Relaxed surfaces of AsBiO4 (I41/a)

Miller indices refer to the conventional cell with roughly a = 5.1 Å, c = 11.7 Å. A slab's termination, or an adsorbate's site, needn't be the most stable one. Unless it was free, the lattice is the bulk crystal's, which may come from another functional.

A (001) slab (4 As, 4 Bi and 16 O atoms), relaxed in r2SCAN+rVV10:
24
Lattice="5.0834 0 0 0 5.0834 0 0 0 25.01" pbc="T T F"
O 0.818 0.093 7.286
O 4.265 2.449 7.286
As 0 1.271 8.142
Bi 2.542 3.813 8.232
O 3.86 0.483 9.101
O 1.224 2.059 9.101
O 3.798 3.102 10.143
O 1.285 4.523 10.143
Bi 2.542 1.271 11.045
As 0 3.813 11.022
O 0.69 2.565 11.933
O 4.394 5.061 11.933
O 3.231 2.565 13.077
O 1.852 5.061 13.077
Bi 0 1.271 13.965
As 2.542 3.813 13.988
O 1.256 3.102 14.867
O 3.827 4.523 14.867
O 1.318 0.483 15.909
O 3.765 2.059 15.909
Bi 0 3.813 16.778
As 2.542 1.271 16.868
O 3.36 0.093 17.724
O 1.723 2.449 17.724

A (001) slab (6 As, 6 Bi and 24 O atoms), relaxed in r2SCAN+rVV10 with the first 16 atoms held:
36
Lattice="5.0834 0 0 0 5.0834 0 0 0 30.8377" pbc="T T F"
O 0.713 2.564 11.952
O 4.37 5.061 11.952
O 3.255 2.564 13.058
O 1.829 5.061 13.058
Bi 0 1.271 13.962
As 2.542 3.813 13.962
O 1.293 3.1 14.866
O 3.79 4.526 14.866
O 1.293 0.558 15.972
O 3.79 1.984 15.972
As 2.542 1.271 16.876
Bi 0 3.813 16.876
O 3.255 0.022 17.78
O 1.829 2.52 17.78
O 0.713 0.022 18.886
O 4.37 2.52 18.886
O 0.821 0.092 7.293
O 4.262 2.45 7.293
As 0 1.271 8.146
Bi 2.542 3.813 8.241
O 3.861 0.48 9.103
O 1.223 2.062 9.103
O 3.806 3.101 10.159
O 1.277 4.524 10.159
Bi 2.542 1.271 11.048
As 0 3.813 11.047
As 0 1.271 19.791
Bi 2.542 3.813 19.79
O 3.806 0.559 20.679
O 1.277 1.983 20.679
O 3.861 3.022 21.735
O 1.223 4.603 21.735
Bi 2.542 1.271 22.597
As 0 3.813 22.691
O 0.821 2.634 23.545
O 4.262 4.991 23.545
